Relaxed surfaces of ThPd3 (Pm-3m)

Miller indices refer to the conventional cell with roughly a = 4.2 Å. A slab's termination, or an adsorbate's site, needn't be the most stable one. Unless it was free, the lattice is the bulk crystal's, which may come from another functional.

A (111) slab with CH3 added as an adsorbate (CH3Pd9Th3), relaxed in RPBE with the first 8 atoms held:
16
Lattice="6.0199 0 0 3.0099 5.2134 0 0 0 20.5352" pbc="T T F"
Th 0 0 6.563
Pd 4.528 2.614 6.632
Pd 7.512 2.614 6.632
Pd 6.02 5.199 6.632
Pd 1.505 0.869 9.018
Pd 4.515 0.869 9.018
Pd 3.01 3.476 9.018
Th 6.02 3.476 9.018
Pd 6.019 1.73 11.348
Pd 4.507 4.347 11.348
Pd 7.531 4.348 11.348
Th 3.008 1.736 11.8
C 2.998 1.726 14.234
H 2.126 1.164 14.617
H 3.913 1.25 14.631
H 2.944 2.754 14.635

A (111) slab with CH3 added as an adsorbate (CH3Pd9Th3), relaxed in RPBE with the first 8 atoms held:
16
Lattice="6.0199 0 0 3.0099 5.2134 0 0 0 20.5352" pbc="T T F"
Th 0 0 6.563
Pd 4.528 2.614 6.632
Pd 7.512 2.614 6.632
Pd 6.02 5.199 6.632
Pd 1.505 0.869 9.018
Pd 4.515 0.869 9.018
Pd 3.01 3.476 9.018
Th 6.02 3.476 9.018
Pd 4.496 4.279 11.344
Pd 6.113 1.722 11.351
Th 3.042 1.719 11.54
Pd 7.605 4.403 11.483
C 3.953 0.057 13.492
H 2.87 0.106 13.738
H 4.433 1.018 13.786
H 7.379 4.514 14.169

A (111) slab with CH3 added as an adsorbate (CH3Pd9Th3), relaxed in RPBE with the first 8 atoms held:
16
Lattice="6.0199 0 0 3.0099 5.2134 0 0 0 20.5352" pbc="T T F"
Th 0 0 6.563
Pd 4.528 2.614 6.632
Pd 7.512 2.614 6.632
Pd 6.02 5.199 6.632
Pd 1.505 0.869 9.018
Pd 4.515 0.869 9.018
Pd 3.01 3.476 9.018
Th 6.02 3.476 9.018
Pd 6.04 1.742 11.361
Pd 4.529 4.36 11.361
Th 3.028 1.748 11.487
Pd 7.637 4.409 11.531
C 7.442 4.297 13.684
H 7.399 3.258 14.041
H 6.521 4.778 14.041
H 8.313 4.8 14.121
